Relaxed structures: F-43m GaAs(110) on P21/c Ca3WO6(010)

2 cells of GaAs(110) on 1 of Ca3WO6(010), with [001] along [100]; the film is strained by −0.2% and −2.4% in the plane and +1.0% along its normal. The learned potential PET-MAD placed the film on the substrate, for up to three pairs of terminations. DFT then relaxed up to 6 Å on each side of the interface, with the rest of the substrate held and the rest of the film rigid, and the same atoms of each slab alone.

The interface (24 As, 21 Ca, 24 Ga, 42 O and 7 W atoms), relaxed in r2SCAN+rVV10:
118
Lattice="5.5181 0 0 -0.049 7.967 0 0 0 57.6" pbc="T T F"
O 1.23 0.203 7.15
O 0.606 3.938 7.062
O 3.312 1.771 7.599
Ca 2.671 3.963 7.739
Ca 0.148 5.954 7.785
Ca -0.004 2.08 8.051
W 2.682 0.155 8.248
O 2.414 6.21 8.227
O 4.418 7.691 8.775
O 4.513 4.571 9.339
O 1.937 0.573 9.829
O 1.608 3.686 9.856
O 4.903 2.21 10.479
Ca 2.814 5.79 10.575
W -0.005 3.988 10.826
Ca 5.451 0.039 10.869
O 0.58 5.817 11.144
Ca 2.705 2.197 11.295
O 3.951 4.345 11.935
O 3.631 7.401 12.174
O 0.896 3.417 12.476
O 1.186 0.404 12.762
Ca 5.389 6.024 13.43
O 3.387 1.795 13.466
W 2.759 0 13.777
Ca 2.735 3.983 13.777
Ca 0.08 1.944 14.125
O 2.082 6.172 14.089
O 4.283 7.563 14.793
O 4.573 4.55 15.079
O 1.838 0.566 15.381
O 1.548 3.579 15.667
Ca 2.815 5.927 16.335
O 4.866 2.189 16.372
Ca 0 0 16.683
W -0.025 3.983 16.683
Ca 2.654 2.04 17.031
O 0.604 5.778 16.994
O 3.921 4.388 17.699
O 3.631 7.401 17.985
O 0.896 3.417 18.287
O 1.186 0.404 18.573
Ca 5.389 6.024 19.241
O 3.387 1.795 19.278
W 2.759 0 19.589
Ca 2.735 3.983 19.589
Ca 0.08 1.944 19.937
O 2.082 6.172 19.9
O 4.283 7.563 20.605
O 4.573 4.55 20.891
O 1.804 0.603 21.159
O 1.552 3.697 21.507
O 4.966 2.157 22.148
Ca 2.745 5.776 22.112
Ca 0.016 7.949 22.504
Ca 2.773 2.138 22.637
W 5.468 3.99 22.563
O 0.493 5.771 22.942
O 3.425 7.64 23.332
O 3.801 4.22 23.434
O 0.794 3.363 24.155
O 0.997 0.271 24.757
O 3.273 1.729 24.879
W 2.739 7.856 24.984
O 2.35 6.064 25.133
Ca 2.665 3.858 25.411
Ca 0.01 5.849 25.573
Ca 5.319 1.951 25.904
O 4.091 7.693 26.331
O 4.584 4.023 26.592
As 2.11 1.904 27.959
As 1.921 5.74 28.056
Ga 3.61 3.943 28.223
Ga 3.268 7.745 28.219
Ga 0.842 1.841 30.05
As 4.895 7.805 30.061
As 4.939 3.812 30.208
Ga 0.788 5.804 30.167
As 2.147 1.81 32.126
Ga 3.547 7.826 32.12
Ga 3.513 3.809 32.17
As 2.16 5.831 32.165
Ga 0.798 1.833 34.16
As 4.915 3.821 34.16
Ga 0.774 5.817 34.16
As 4.891 7.804 34.16
As 2.168 1.829 36.179
Ga 3.545 3.825 36.179
As 2.144 5.812 36.179
Ga 3.521 7.809 36.179
Ga 0.798 1.833 38.197
As 4.915 3.821 38.197
Ga 0.774 5.817 38.197
As 4.891 7.804 38.197
As 2.168 1.829 40.215
Ga 3.545 3.825 40.215
As 2.144 5.812 40.215
Ga 3.521 7.809 40.215
Ga 0.798 1.833 42.234
As 4.915 3.821 42.234
Ga 0.774 5.817 42.234
As 4.891 7.804 42.234
As 2.168 1.829 44.252
Ga 3.545 3.825 44.252
As 2.144 5.812 44.252
Ga 3.521 7.809 44.252
Ga 0.783 1.833 46.249
Ga 0.759 5.817 46.249
As 4.89 3.82 46.287
As 4.866 7.804 46.287
As 2.171 1.824 48.264
As 2.147 5.808 48.264
Ga 3.56 3.821 48.375
Ga 3.535 7.804 48.375
Ga 0.387 1.825 49.885
Ga 0.362 5.809 49.885
As 4.71 3.811 50.561
As 4.686 7.794 50.561

The strained slab of F-43m GaAs(110) alone (24 As and 24 Ga atoms), relaxed in r2SCAN+rVV10:
48
Lattice="5.5181 0 0 -0.049 7.967 0 0 0 35.84" pbc="T T F"
As 1.985 1.826 6.559
As 1.96 5.809 6.559
Ga 3.151 3.823 7.243
Ga 3.127 7.807 7.243
Ga 0.834 1.834 8.745
Ga 0.81 5.818 8.745
As 4.935 3.821 8.861
As 4.91 7.804 8.861
As 2.158 1.831 10.831
As 2.134 5.814 10.831
Ga 3.545 3.828 10.879
Ga 3.521 7.811 10.879
Ga 0.812 1.835 12.874
As 4.929 3.823 12.874
Ga 0.787 5.819 12.874
As 4.905 7.806 12.874
As 2.182 1.831 14.893
Ga 3.559 3.827 14.893
As 2.158 5.814 14.893
Ga 3.534 7.81 14.893
Ga 0.812 1.835 16.911
As 4.929 3.823 16.911
Ga 0.787 5.819 16.911
As 4.905 7.806 16.911
As 2.182 1.831 18.929
Ga 3.559 3.827 18.929
As 2.158 5.814 18.929
Ga 3.534 7.81 18.929
Ga 0.812 1.835 20.948
As 4.929 3.823 20.948
Ga 0.787 5.819 20.948
As 4.905 7.806 20.948
As 2.182 1.831 22.966
Ga 3.559 3.827 22.966
As 2.158 5.814 22.966
Ga 3.534 7.81 22.966
Ga 0.797 1.835 24.963
As 4.904 3.822 25.001
Ga 0.772 5.819 24.963
As 4.88 7.806 25.001
As 2.185 1.826 26.978
As 2.161 5.81 26.978
Ga 3.574 3.823 27.089
Ga 3.549 7.806 27.089
Ga 0.4 1.827 28.599
Ga 0.376 5.811 28.599
As 4.724 3.812 29.275
As 4.7 7.796 29.275

The interface (24 As, 21 Ca, 24 Ga, 42 O and 7 W atoms), relaxed in r2SCAN+rVV10:
118
Lattice="5.5181 0 0 -0.049 7.967 0 0 0 57.6" pbc="T T F"
O 3.749 7.2 6.624
O 1.146 0.306 7.144
O 3.401 1.782 7.767
Ca -0.034 6.349 7.907
W 2.743 7.961 7.883
Ca 2.848 3.916 8.213
O 2.144 6.034 8.317
Ca 0.05 1.694 8.604
O 4.71 4.478 9.23
O 4.231 7.63 9.201
O 1.778 0.382 9.714
O 1.512 3.42 9.894
Ca 2.775 6.134 10.538
O 4.821 2.172 10.734
W 5.488 3.963 10.968
Ca 5.458 7.935 11.034
Ca 2.615 1.905 11.271
O 0.619 5.74 11.251
O 3.917 4.434 11.902
O 3.631 7.401 12.267
O 0.896 3.417 12.569
O 1.186 0.404 12.855
Ca 5.389 6.024 13.523
O 3.387 1.795 13.56
W 2.759 0 13.871
Ca 2.735 3.983 13.871
Ca 0.08 1.944 14.219
O 2.082 6.172 14.182
O 4.283 7.563 14.887
O 4.573 4.55 15.173
O 1.838 0.566 15.475
O 1.548 3.579 15.761
Ca 2.815 5.927 16.429
O 4.866 2.189 16.465
Ca 0 0 16.777
W -0.025 3.983 16.777
Ca 2.654 2.04 17.124
O 0.604 5.778 17.088
O 3.921 4.388 17.792
O 3.631 7.401 18.078
O 0.896 3.417 18.38
O 1.186 0.404 18.666
Ca 5.389 6.024 19.335
O 3.387 1.795 19.371
W 2.759 0 19.682
Ca 2.735 3.983 19.682
Ca 0.08 1.944 20.03
O 2.082 6.172 19.993
O 4.283 7.563 20.698
O 4.573 4.55 20.984
O 1.832 0.612 21.239
O 1.582 3.593 21.637
O 4.901 2.229 22.327
Ca 2.848 5.946 22.265
Ca 0.029 0.017 22.494
W -0.004 4.019 22.6
O 0.624 5.817 22.81
Ca 2.671 1.969 22.946
O 3.992 4.472 23.705
O 3.679 7.504 23.747
O 1.264 0.368 24.302
O 0.901 3.55 24.295
Ca 0.003 6.194 24.999
O 3.316 1.889 25.128
W 2.788 7.942 25.456
Ca 0.04 1.727 25.574
Ca 2.757 4.002 25.558
O 2.205 6.171 25.657
O 4.43 7.771 26.221
O 1.808 0.562 26.929
As 5.129 6.005 28.303
Ga 0.908 0.173 28.54
As 5.038 2.218 28.452
Ga 0.784 4.116 29.118
Ga 3.898 6.141 30.445
As 2.465 0.116 30.47
Ga 3.857 2.095 30.571
As 2.548 4.129 30.687
As 5.208 6.137 32.544
Ga 1.175 0.126 32.555
As 5.266 2.107 32.572
Ga 1.075 4.144 32.63
As 2.518 0.138 34.595
Ga 3.894 2.134 34.595
As 2.493 4.121 34.595
Ga 3.869 6.117 34.595
Ga 1.147 0.142 36.613
As 5.264 2.13 36.613
Ga 1.123 4.125 36.613
As 5.24 6.113 36.613
As 2.518 0.138 38.631
Ga 3.894 2.134 38.631
As 2.493 4.121 38.631
Ga 3.869 6.117 38.631
Ga 1.147 0.142 40.65
As 5.264 2.13 40.65
Ga 1.123 4.125 40.65
As 5.24 6.113 40.65
As 2.518 0.138 42.668
Ga 3.894 2.134 42.668
As 2.493 4.121 42.668
Ga 3.869 6.117 42.668
Ga 1.147 0.142 44.686
As 5.264 2.13 44.686
Ga 1.123 4.125 44.686
As 5.24 6.113 44.686
As 2.493 0.137 46.722
Ga 3.879 2.134 46.683
As 2.468 4.121 46.722
Ga 3.854 6.117 46.683
As 5.267 2.125 48.698
As 5.243 6.108 48.698
Ga 1.162 0.138 48.81
Ga 1.138 4.121 48.81
Ga 3.482 2.126 50.32
Ga 3.458 6.109 50.32
As 2.312 0.128 50.995
As 2.288 4.111 50.995
